Relaxed structures: amorphous SiO2/HfO2 with an oxide layer of 50% Ce and 50% La

Each slab has the added oxide between SiO2 below and HfO2 above. Learned potentials melted, quenched and relaxed it. DFT then relaxed only its middle, for up to 12 steps.

A slab (Ce4Hf24La4O110Si24), relaxed in r2SCAN:
166
Lattice="10.5 0 0 0 10.5 0 0 0 29" pbc="T T F"
O 4.976 3.59 5.169
O 7.311 4.863 5.221
O 5.118 6.359 5.229
O 6.064 8.851 5.281
O 5.819 0.955 5.37
O 8.28 0.032 5.502
O 0.345 1.408 5.548
O 8.697 2.614 5.475
O 3.318 1.573 5.647
Si 5.746 4.946 5.686
Si 4.845 2.131 5.921
O 3.46 8.271 5.884
Si 6.719 10.214 5.906
Si 8.514 4.124 6.033
O 9.864 5.05 5.979
Si 5.002 7.804 5.959
Si 9.296 1.217 6.051
Si 1.825 1.175 6.225
O 1.703 10.051 6.231
O 1.164 7.209 6.436
Si 2.095 8.552 6.711
Si 0.31 5.913 7.01
O 5.679 4.941 7.318
O 5.481 2.404 7.431
O 1.847 2.175 7.513
O 7.958 3.794 7.529
O 6.62 9.999 7.543
O 5.318 7.782 7.559
O 9.252 0.925 7.681
O 1.253 4.799 7.743
Si 6.4 3.652 8.002
O 9.771 6.56 8.036
O 2.117 8.838 8.31
Si 1.799 3.466 8.492
Si 5.643 9.071 8.492
O 8.858 8.914 8.71
O 4.357 10.012 8.81
Si 9.054 0.022 9.014
O 3.328 3.788 8.982
Si 9.227 7.43 9.269
Si 2.894 9.73 9.405
O 6.044 3.877 9.569
O 2.351 0.696 9.701
O 0.936 2.881 9.759
O 7.95 6.649 9.849
O 10.368 0.295 9.927
O 6.14 8.56 9.924
O 7.85 0.621 9.959
Si 4.466 3.745 10.108
Si 1.041 1.358 10.395
O 10.387 7.562 10.414
O 2.862 8.858 10.767
O 4.523 2.411 10.969
O 4.271 4.983 11.137
O 1.754 5.766 11.091
O 9.707 5.231 11.451
Ce 7.576 5.302 11.482
Si 0.301 6.404 11.496
Si 6.378 8.446 11.524
Si 7.713 0.417 11.581
O 7.727 9.3 11.841
O 1.122 1.278 11.98
Si 3.042 5.547 12.044
O 6.259 0.893 12.088
O 6.521 6.997 12.178
Si 3.536 8.638 12.207
O 5.067 9.114 12.241
Si 5.503 2.299 12.27
O 6.728 3.379 12.392
O 8.858 1.072 12.489
O 3.487 7.046 12.54
O 0.413 7.197 12.932
La 0.279 10.092 13.191
O 2.69 4.791 13.42
O 2.679 9.299 13.403
O 4.56 2.381 13.534
O 8.365 5.211 13.665
La 8.643 2.912 14.036
O 8.844 9.07 14.631
Ce 1.872 6.955 14.675
O 10.125 1.228 15.009
Ce 3.636 3.496 15.159
La 8.682 6.8 15.201
O 2.27 1.864 15.311
O 3.857 6.152 15.279
La 3.76 10.429 15.35
O 1.137 8.816 15.545
O 7.451 1.655 15.575
O 0.525 5.623 15.573
O 5.507 8.452 15.609
O 6.367 5.808 15.737
Hf 8.713 0.094 15.806
Si 5.165 6.892 15.83
O 4.817 1.819 15.981
Ce 1.034 1.866 17.14
O 2.322 3.832 17.13
O 2.289 10.446 17.305
Hf 6.245 1.94 17.392
O 7.469 3.645 17.401
O 10.178 3.652 17.401
O 4.961 3.803 17.429
O 2.186 7.06 17.368
O 10.11 7.144 17.442
O 7.444 10.37 17.404
O 10.045 10.407 17.382
O 4.923 6.981 17.512
O 7.492 7.151 17.51
O 4.936 10.38 17.554
Hf 0.936 5.361 17.666
Hf 1.028 8.771 17.672
Hf 6.368 5.289 17.872
Hf 6.233 8.794 17.925
O 2.479 1.9 18.936
Hf 3.619 3.603 18.95
Hf 3.567 0.147 18.994
O 7.708 1.784 19.026
Hf 8.884 3.502 18.975
Hf 3.509 7.04 19.043
Hf 8.842 0.09 19.074
Hf 8.88 7.113 19.054
O 2.445 5.301 19.194
O 2.473 8.823 19.185
O 4.993 1.869 19.321
O 7.796 5.313 19.285
O 10.211 1.791 19.395
O 10.289 5.368 19.407
O 7.699 8.848 19.371
O 10.274 8.833 19.431
O 5.018 5.35 19.476
O 4.985 8.713 19.493
O 3.865 0.086 21.107
O 9.114 0.085 21.106
O 3.865 3.577 21.115
O 9.116 3.573 21.114
O 3.868 7.07 21.109
O 9.115 7.075 21.11
O 1.138 0.076 21.303
O 6.387 0.071 21.307
O 1.141 3.575 21.313
O 6.391 3.572 21.303
O 1.138 7.072 21.307
O 6.389 7.068 21.31
Hf 0.022 1.825 21.598
Hf 5.272 1.822 21.595
Hf 0.024 5.321 21.601
Hf 5.272 5.318 21.601
Hf 0.025 8.825 21.593
Hf 5.278 8.82 21.597
Hf 2.609 0.077 22.691
Hf 7.861 0.073 22.692
Hf 2.609 3.573 22.701
Hf 7.856 3.569 22.696
Hf 2.61 7.072 22.692
Hf 7.86 7.069 22.695
O 1.456 1.822 23.125
O 3.898 1.825 23.069
O 6.705 1.822 23.121
O 9.147 1.821 23.07
O 1.46 5.326 23.127
O 3.9 5.324 23.073
O 6.708 5.317 23.125
O 9.148 5.324 23.069
O 1.463 8.825 23.115
O 3.902 8.826 23.062
O 6.713 8.82 23.121
O 9.152 8.826 23.063

A slab (Ce4Hf24La4O110Si24), relaxed in r2SCAN:
166
Lattice="10.5 0 0 0 10.5 0 0 0 31" pbc="T T F"
O 4.485 0.013 5.401
O 4.401 7.62 5.463
O 4.502 2.638 5.947
O 2.312 8.982 6.041
Si 3.951 9.093 6
O 3.802 5.15 6.143
Si 5.057 1.201 6.398
O 6.688 1.162 6.563
Si 4.222 6.594 6.744
O 2.048 3.235 6.775
Si 3.596 3.694 6.791
O 0.42 6.954 7.178
Si 1.615 8.083 7.25
O 8.996 0.065 7.45
O 10.227 4.294 7.4
O 5.656 6.439 7.486
O 4.698 9.013 7.463
O 8.428 6.353 7.676
O 2.917 7.122 7.659
Si 7.608 0.792 7.879
O 4.47 0.941 7.915
Si 0.862 3.185 7.875
Si 9.959 5.845 7.917
O 0.477 1.61 8.058
O 0.916 9.347 8.051
Si 10.395 0.1 8.312
O 4.059 3.789 8.339
Si 6.963 6.134 8.379
Si 5.059 10.08 8.611
O 6.933 4.547 8.669
O 8.03 2.126 8.75
O 6.671 10.283 8.778
O 1.39 3.783 9.302
Si 5.367 4.111 9.3
O 10.369 5.861 9.508
O 6.838 7.089 9.683
O 4.277 9.828 9.949
O 10.098 10.348 9.894
Si 7.498 2.476 10.235
O 5.873 2.831 10.196
Si 0.919 4.921 10.337
O 4.722 5.205 10.305
O 2.171 5.858 10.772
O 8.351 3.673 10.899
O 7.681 1.155 11.134
Si 7.364 7.362 11.199
O 8.948 7.572 11.18
Si 3.715 6.06 11.289
O 4.116 7.626 11.282
Si 3.733 9.205 11.327
Ce 0.093 8.881 11.466
O 2.17 9.399 11.497
O 0.296 4.158 11.624
O 6.745 8.729 11.861
O 6.888 6.134 12.137
Si 9.339 3.737 12.206
O 4.574 10.047 12.467
Si 8.376 0.899 12.577
O 3.898 5.496 12.767
O 9.392 10.173 12.791
O 9.144 2.29 12.953
La 4.192 3.158 13.002
Si 6.048 9.622 13.015
O 8.929 4.903 13.226
O 7.047 0.375 13.422
Si 7.394 5.365 13.513
O 0.185 7.603 13.483
O 2.258 2.31 13.687
O 6.469 4.063 13.725
O 5.843 8.878 14.426
O 2.674 7.566 14.536
O 5.088 2.092 14.709
O 7.252 6.442 14.708
Ce 4.627 6.727 14.808
Si 1.096 7.425 14.849
La 8.7 8.617 14.816
Si 1.775 2.233 15.218
O 4.492 4.756 15.339
O 0.25 1.732 15.549
O 0.414 8.609 15.744
Hf 5.988 3.484 15.823
O 1.904 3.723 15.834
O 0.85 6.07 15.76
La 4.863 0.208 15.998
O 2.701 1.194 16.084
O 7.922 4.076 16.099
O 8.624 0.074 16.341
Si 1.423 4.921 16.78
Ce 9.078 2.344 16.875
O 5.361 6.924 16.853
O 8.143 7.905 16.94
O 3.405 9.104 16.982
O 6.415 1.921 17.076
La 1.228 10.225 17.189
Ce 7.41 5.934 17.576
O 2.683 5.415 17.665
O 0.283 4.363 17.819
O 5.956 9.606 17.759
O 5.757 4.314 17.866
Hf 7.928 9.652 17.974
Hf 4.583 8.193 18.262
O 10.457 1.628 18.369
O 8.235 3.654 18.765
O 9.038 6.21 18.914
O 9.886 9.447 18.912
Hf 4.085 5.005 18.985
O 4.048 3.003 19.135
O 7.823 0.885 19.241
Hf 6.429 2.605 19.202
O 2.381 10.462 19.329
O 5.576 6.42 19.408
O 3.014 7.449 19.441
Hf 10.001 4.338 19.707
O 7.565 8.548 19.764
O 5.36 0.904 19.977
Hf 9.835 0.811 20.118
Hf 3.483 1.411 20.233
Hf 9.427 7.798 20.175
O 4.864 8.901 20.221
Hf 2.534 8.918 20.688
O 9.431 2.69 20.859
O 3.832 5.275 21.017
O 10.157 5.895 20.983
Hf 6.613 10.071 20.953
O 6.273 3.089 21.105
O 1.226 3.782 21.148
O 0.618 8.594 21.186
Hf 5.011 7.067 21.314
O 8.688 10.239 21.426
O 0.784 0.877 21.547
O 3.361 10.476 21.797
O 3.671 2.497 21.892
O 8.931 7.721 22.143
O 6.259 8.558 22.151
O 3.355 7.805 22.297
Hf 2.742 4.313 22.482
Hf 0.091 2.592 22.59
O 5.997 6.276 22.928
Hf 10.048 9.551 22.942
Hf 5.453 2.626 22.963
Hf 10.2 6.12 23.003
O 6.249 0.49 23.097
O 1.704 5.861 23.242
Hf 2.608 0.77 23.477
O 9.798 4.194 23.523
O 9.756 1.026 23.62
O 1.856 2.698 23.649
Hf 7.47 7.813 23.558
O 7.278 2.901 23.815
O 4.49 4.322 23.751
O 1.322 9.825 23.78
O 0.236 7.736 24.028
Hf 2.327 7.894 24.032
O 8.412 9.492 24.176
O 4.324 1.512 24.301
O 8.534 6.235 24.265
Hf 8.046 1.151 24.735
O 3.444 9.626 24.733
Hf 5.364 10.077 24.714
Hf 5.131 6.035 24.774
Hf 8.17 4.278 24.949
O 5.929 8.105 24.884
O 3.377 6.766 25.276
O 6.516 5.036 25.748
O 6.604 0.459 25.905
O 8.768 2.622 25.854

A slab (Ce4Hf24La4O110Si24), relaxed in r2SCAN:
166
Lattice="10.5 0 0 0 10.5 0 0 0 29" pbc="T T F"
O 0.985 2.749 5.06
O 1.237 5.369 5.187
O 4.037 5.784 5.258
O 2.121 0.061 5.434
O 10.129 0.573 5.435
O 2.299 7.861 5.412
O 9.185 4.072 5.643
O 6.572 4.59 5.746
Si 2.515 6.272 5.735
O 8.583 8.67 5.739
Si 1.067 1.28 5.769
O 7.373 2.01 5.822
Si 0.334 4.105 5.757
O 6.233 7.219 5.806
Si 5.492 5.781 6.072
Si 7.741 3.559 6.274
Si 1.964 9.177 6.309
Si 9.562 9.841 6.347
O 6.373 9.893 6.279
Si 7.108 8.425 6.438
Si 7.122 0.737 6.837
O 0.416 9.106 6.859
O 1.441 1.63 7.338
O 8.574 0.166 7.364
O 0.587 4.054 7.358
O 2.531 6.176 7.352
O 5.068 5.57 7.632
O 2.905 9.26 7.635
O 7.752 3.458 7.929
O 3.155 3.699 7.903
O 7.347 8.009 7.998
O 6.284 1.317 8.094
Si 1.657 3.068 8.074
Si 3.575 5.255 8.187
Si 7.094 2.444 9.024
O 9.723 7.394 9.149
Si 2.793 9.341 9.243
Si 8.218 7.944 9.326
O 1.238 2.715 9.615
O 1.675 8.294 9.715
O 2.427 0.342 9.755
O 3.444 5.556 9.765
O 8.201 1.608 9.864
O 4.232 9.053 9.94
O 8.255 9.46 9.856
O 6.37 3.378 10.131
O 7.355 6.965 10.255
Si 0.41 7.428 10.279
O 10.43 0.456 10.406
Si 1.339 1.305 10.439
Si 8.822 0.286 10.522
O 0.906 5.877 10.483
Si 2.424 5.555 11.066
Si 4.664 8.976 11.502
O 10.406 8.117 11.617
Si 6.749 3.764 11.699
Si 6.728 6.888 11.722
O 2.375 4.106 11.76
O 5.206 7.457 11.837
O 5.98 9.894 11.819
O 1.562 1.544 12.018
O 8.473 0.065 12.111
O 8.244 3.344 12.14
O 6.608 5.341 12.062
O 2.764 6.684 12.13
Ce 10.473 3.548 12.5
O 3.462 9.19 12.547
O 5.724 2.97 12.641
O 7.593 7.925 12.641
Si 7.313 9.538 12.726
La 0.989 9.64 12.864
La 3.586 3.159 13.499
O 0.507 4.841 13.796
Hf 3.535 7.383 13.848
O 9.856 2.161 13.998
O 7.237 9.936 14.259
La 7.285 1.987 14.371
O 4.919 1.21 14.473
O 3.505 5.401 14.472
O 1.742 7.697 14.683
O 5.309 7.222 14.947
O 0.437 10.149 14.94
O 6.671 4.341 15.235
O 3.435 9.497 15.216
O 2.025 2.561 15.44
Si 4.536 0.138 15.595
O 8.561 6.742 15.679
Hf 10.463 1.828 15.911
Hf 4.905 5.494 16.044
La 1.099 5.641 15.994
Ce 7.15 8.244 16.054
O 9.883 3.85 16.195
Hf 1.663 9.194 16.237
O 8.592 1.088 16.255
O 4.218 3.585 16.327
O 5.699 9.924 16.449
Hf 8.114 4.897 16.496
Si 3.132 2.456 16.649
O 3.883 1.018 16.835
O 1.258 0.545 17.002
O 3.408 6.5 17.061
O 6.48 6.051 17.346
O 0.825 7.702 17.337
O 8.503 9.098 17.597
O 7.514 3.375 17.727
O 10.102 1.972 18.133
O 2.448 2.633 18.084
Hf 8.509 0.647 18.216
O 9.459 5.812 18.154
O 6.038 8.346 18.426
O 2.761 9.334 18.352
O 6.499 0.946 18.539
Ce 4.957 9.986 18.798
Hf 1.139 0.825 18.95
O 1.907 5.213 18.861
Hf 2.561 7.168 18.851
Hf 9.679 7.851 18.86
O 10.158 10.033 19.137
O 4.877 4.596 19.238
Hf 6.321 3.006 19.328
Ce 9.485 4.01 19.446
Hf 6.2 6.404 19.394
Hf 2.975 3.769 19.679
O 7.503 4.687 19.837
O 4.43 2.162 19.936
O 4.324 7.261 19.909
O 7.993 7.365 19.913
O 0.87 7.515 19.937
O 8.143 2.149 19.963
O 1.109 2.535 20.073
O 2.696 0.667 21.604
O 6.205 0.67 21.602
O 9.707 0.67 21.598
O 2.694 5.919 21.606
O 6.204 5.924 21.602
O 9.701 5.923 21.608
O 2.699 3.191 21.804
O 6.202 3.195 21.794
O 9.7 3.197 21.796
O 2.709 8.444 21.801
O 6.209 8.447 21.793
O 9.712 8.445 21.801
Hf 0.948 2.077 22.087
Hf 4.452 2.079 22.089
Hf 7.953 2.079 22.083
Hf 0.958 7.328 22.094
Hf 4.458 7.33 22.088
Hf 7.958 7.33 22.088
Hf 2.7 4.662 23.189
Hf 6.203 4.664 23.183
Hf 9.7 4.663 23.189
Hf 2.709 9.913 23.189
Hf 6.211 9.912 23.184
Hf 9.711 9.915 23.185
O 0.953 0.702 23.559
O 4.455 0.704 23.558
O 7.962 0.704 23.553
O 0.946 3.511 23.616
O 4.454 3.515 23.614
O 7.95 3.513 23.612
O 0.952 5.952 23.566
O 4.451 5.954 23.555
O 7.949 5.956 23.561
O 0.963 8.76 23.621
O 4.464 8.763 23.616
O 7.958 8.763 23.614

A slab (Ce4Hf24La4O110Si24), relaxed in r2SCAN:
166
Lattice="10.5 0 0 0 10.5 0 0 0 29" pbc="T T F"
O 5.09 1.649 5.17
O 2.459 2.173 5.185
O 3.092 10.142 5.152
O 7.808 2.2 5.434
O 2.63 7.328 5.459
Si 3.602 1.123 5.655
O 10.441 2.784 5.75
O 6.095 4.151 5.696
O 2.141 4.635 5.843
O 9.418 0.23 5.913
Si 6.279 2.517 5.886
O 0.182 6.115 5.905
Si 3.26 8.761 6.002
Si 1.507 3.139 6.082
Si 9.194 1.832 6.211
Si 1.749 6.162 6.235
O 4.846 8.746 6.226
O 8.343 5.433 6.342
O 9.32 8.074 6.469
O 6.265 6.781 6.642
Si 6.777 5.261 6.686
Si 9.443 6.507 6.841
O 7.219 9.412 6.764
Si 8.832 9.543 6.865
Si 6.088 8.315 7.132
O 3.617 1.126 7.286
O 6.202 2.205 7.485
O 2.619 8.9 7.48
O 1.699 2.822 7.677
O 8.988 1.961 7.836
O 1.749 6.509 7.843
O 6.53 4.688 8.186
Si 3.077 2.262 8.313
O 4.138 3.494 8.413
O 9.324 9.931 8.364
O 9.465 6.393 8.472
Si 5.746 3.326 8.563
Si 2.61 7.685 8.555
O 5.972 8.357 8.765
O 3.969 6.852 8.868
Si 9.302 0.907 9.041
O 1.307 7.995 9.569
O 0.175 1.215 9.836
O 2.684 1.849 9.805
Si 10.357 7.149 9.751
Si 5.004 7.645 9.824
O 8.042 1.08 10.095
O 6.025 2.854 10.091
O 9.318 8.194 10.412
O 3.976 8.78 10.377
O 5.383 0.411 10.596
Si 6.595 1.462 10.802
O 5.742 6.785 10.932
Si 1.464 1.153 10.961
O 2.78 5.723 11.071
O 0.237 6.272 11.151
Si 4.204 10.061 11.343
O 2.794 0.28 11.548
La 3.487 3.713 11.458
O 1.414 2.504 11.9
O 0.488 0.197 12.037
Si 1.643 6.23 12.08
O 6.92 1.654 12.338
Ce 9.96 8.658 12.386
Ce 9.272 1.771 12.484
Si 5.966 6.703 12.57
O 1.824 7.763 12.679
O 8.734 3.812 12.809
O 6.398 5.122 12.783
O 4.631 9.549 12.797
O 7.061 7.782 13.03
O 8.622 10.19 12.982
O 4.549 6.831 13.319
O 1.701 5.209 13.368
O 3.878 2.844 13.505
Si 7.564 4.457 13.702
Hf 3.345 8.307 14.025
Ce 6.704 9.8 14.094
La 1.903 1.517 14.231
O 9.879 7.623 14.21
O 10.053 1.797 14.392
O 8.208 5.564 14.677
O 6.954 3.388 14.781
O 5.428 0.868 15.007
O 2.735 10.002 15.018
Hf 4.98 2.897 15.087
Si 9.343 6.561 15.284
Hf 1.987 5.155 15.412
O 5.004 8.662 15.364
O 2.787 7.042 15.526
O 4.067 4.644 15.814
O 0.025 5.544 15.75
O 1.426 3.237 15.86
O 7.699 9.861 15.861
O 3.568 1.965 16.215
La 9.447 3.2 16.222
Hf 4.219 10.399 16.47
O 8.652 7.219 16.551
Ce 4.671 6.831 16.775
O 5.747 0.639 17.668
O 8.583 1.489 17.651
O 2.018 4.946 17.686
O 3.995 8.697 17.735
Hf 2.508 2.929 17.808
O 6.614 5.471 17.764
O 1.134 9.298 17.79
Hf 7.624 10.247 17.814
O 0.857 1.565 17.954
O 6.466 8.382 18.056
O 3.131 0.753 18.232
Si 1.615 0.192 18.444
O 9.792 4.038 18.401
Hf 7.981 7.003 18.379
O 8.944 8.987 18.792
O 4.376 3.212 18.855
O 4.393 6.442 18.958
O 9.76 6.607 19.22
Hf 0.777 5.16 19.281
Hf 5.679 4.801 19.41
Hf 0.298 8.418 19.433
Hf 5.2 1.249 19.53
Hf 5.069 8.344 19.53
La 9.431 2.161 19.633
O 1.604 3.381 19.843
O 6.986 0.162 19.875
O 1.644 6.929 19.935
O 6.915 3.274 19.967
O 6.738 6.735 20.038
O 1.238 10.309 19.986
O 4.339 10.113 20.066
O 0.352 1.565 21.584
O 5.602 1.56 21.596
O 0.348 5.06 21.584
O 5.598 5.054 21.598
O 0.35 8.562 21.586
O 5.599 8.55 21.597
O 2.881 1.559 21.78
O 8.13 1.557 21.79
O 2.877 5.063 21.782
O 8.124 5.054 21.798
O 2.879 8.562 21.782
O 8.128 8.557 21.793
Hf 1.764 3.31 22.063
Hf 7.013 3.305 22.084
Hf 1.763 6.811 22.066
Hf 7.013 6.806 22.084
Hf 1.764 10.311 22.066
Hf 7.016 10.307 22.08
Hf 4.348 1.558 23.177
Hf 9.605 1.558 23.175
Hf 4.346 5.059 23.178
Hf 9.605 5.056 23.176
Hf 4.346 8.558 23.178
Hf 9.603 8.558 23.176
O 0.4 3.311 23.542
O 0.399 6.809 23.543
O 0.398 10.313 23.541
O 5.643 10.307 23.547
O 3.201 3.31 23.593
O 5.643 3.305 23.557
O 8.458 3.304 23.609
O 3.201 6.812 23.597
O 5.644 6.803 23.557
O 8.459 6.809 23.606
O 3.2 10.309 23.6
O 8.457 10.309 23.606

A slab (Ce4Hf24La4O110Si24), relaxed in r2SCAN:
166
Lattice="10.5 0 0 0 10.5 0 0 0 30" pbc="T T F"
O 4.387 8.602 5.474
O 2.157 7.042 5.614
O 7.006 9.18 5.639
O 1.742 9.541 5.692
O 4.971 0.527 5.884
O 9.665 8.575 5.902
Si 2.89 8.423 6.05
Si 5.517 9.542 6.191
O 5.868 2.868 6.329
O 10.315 5.756 6.294
O 10.125 0.453 6.422
O 2.182 4.626 6.354
O 7.888 6.806 6.398
O 8.047 4.34 6.498
Si 8.16 8.385 6.473
Si 0.329 9.527 6.512
O 3.144 2.26 6.637
Si 1.388 6 6.591
Si 4.702 1.822 6.796
O 0.4 2.81 6.812
Si 8.85 5.644 6.963
Si 1.938 3.24 7.117
Si 7.188 3.207 7.22
Si 9.874 1.693 7.394
O 8.286 2.009 7.376
O 3.113 8.473 7.667
O 5.635 9.435 7.804
O 0.643 9.047 8.05
O 1.496 6.551 8.123
O 8.072 8.752 8.067
O 4.987 1.571 8.388
O 8.966 5.626 8.586
Si 1.843 8.073 8.591
O 1.97 3.516 8.702
O 6.578 3.609 8.69
O 10.328 1.296 8.879
Si 6.776 9.222 8.931
Si 5.453 2.747 9.443
O 7.246 0.044 9.776
O 4.233 3.661 9.946
Si 2.642 3.647 10.113
Si 8.366 5.391 10.079
O 6.823 5.887 10.114
O 2.276 7.878 10.137
O 6.116 8.303 10.056
Si 0.49 1.56 10.422
O 8.251 3.831 10.54
O 2.115 2.114 10.592
O 5.813 1.962 10.785
O 2.278 5.079 10.765
O 9.356 6.178 11.045
Si 2.857 6.598 11.045
O 4.452 6.605 11.009
Si 6.053 6.981 11.021
Si 6.851 0.745 11.2
O 0.527 0.207 11.317
O 10.325 2.712 11.306
La 3.741 0.403 11.74
Si 8.796 3.001 11.811
O 8.117 1.491 11.864
O 5.881 10.391 12.141
O 2.327 6.981 12.505
O 6.717 7.134 12.462
Si 0.572 10.184 12.93
La 9.012 6.931 13.046
O 10.172 8.898 13.094
O 3.289 2.17 13.222
O 8.667 3.752 13.204
O 2.204 10.091 13.175
O 5.504 3.63 13.558
O 3.028 4.798 13.912
Si 2.228 6.235 13.923
Si 3.997 3.441 13.978
O 0.199 0.707 14.192
O 0.671 6.185 14.334
La 7.236 3.731 15.046
O 3.104 7.104 14.995
Ce 2.313 1.12 15.155
O 8.379 5.811 15.266
O 7.479 9.188 15.385
O 3.829 2.987 15.566
O 3.079 9.742 15.848
O 5.648 5.36 15.994
Ce 6.822 7.434 16.068
La 9.252 0.164 16.194
Si 3.053 8.199 16.255
Ce 10.348 6.009 16.439
O 1.571 4.842 16.623
O 1.194 1.685 16.726
O 8.28 2.104 16.658
Ce 3.679 5.093 16.697
O 4.503 7.744 16.928
O 8.81 7.648 17.015
O 1.64 7.744 16.969
O 9.998 1.016 18.521
O 3.503 3.797 18.54
O 6.549 1.135 18.649
O 10.107 3.597 18.622
O 6.685 6.447 18.557
O 3.192 1.288 18.718
Hf 1.252 2.211 18.747
O 6.616 3.659 18.674
O 10.286 6.323 18.66
O 3.209 6.367 18.704
O 6.716 8.888 18.69
Hf 8.311 2.338 18.829
O 10.215 8.859 18.837
O 3.176 8.914 18.875
Hf 4.94 2.316 19.136
Hf 4.938 7.65 19.069
Hf 8.456 7.622 19.053
Hf 1.475 7.655 19.119
Hf 10.215 4.903 20.205
Hf 3.188 4.979 20.235
Hf 6.713 5.014 20.179
Hf 6.654 10.268 20.217
Hf 10.094 10.273 20.247
O 1.308 0.905 20.309
Hf 3.127 10.348 20.255
O 8.367 0.925 20.39
O 4.971 6.128 20.449
O 8.468 6.108 20.403
O 1.485 3.583 20.496
O 1.447 6.131 20.507
O 4.91 0.895 20.573
O 8.421 3.603 20.614
O 4.922 3.602 20.711
O 1.434 8.917 20.739
O 4.977 8.879 20.69
O 8.4 8.892 20.695
O 10.188 10.016 22.35
O 3.18 4.766 22.355
O 6.682 4.762 22.354
O 10.179 4.765 22.354
O 3.187 10.011 22.35
O 6.681 10.014 22.353
O 3.183 2.237 22.541
O 6.678 2.237 22.545
O 10.18 2.24 22.548
O 6.685 7.484 22.542
O 10.177 7.488 22.549
O 3.181 7.486 22.551
Hf 1.431 3.355 22.834
Hf 4.93 3.357 22.836
Hf 8.429 3.354 22.836
Hf 1.43 8.602 22.833
Hf 4.934 8.602 22.835
Hf 8.43 8.604 22.833
Hf 3.183 0.767 23.932
Hf 6.68 0.769 23.936
Hf 10.182 0.767 23.934
Hf 3.178 6.016 23.941
Hf 6.681 6.018 23.938
Hf 10.176 6.017 23.939
O 1.428 4.721 24.31
O 4.928 4.724 24.311
O 8.428 4.724 24.309
O 1.435 9.971 24.305
O 4.934 9.974 24.307
O 8.435 9.977 24.302
O 1.435 1.913 24.357
O 4.928 1.917 24.364
O 8.429 1.917 24.363
O 1.424 7.163 24.363
O 4.933 7.165 24.362
O 8.427 7.169 24.369
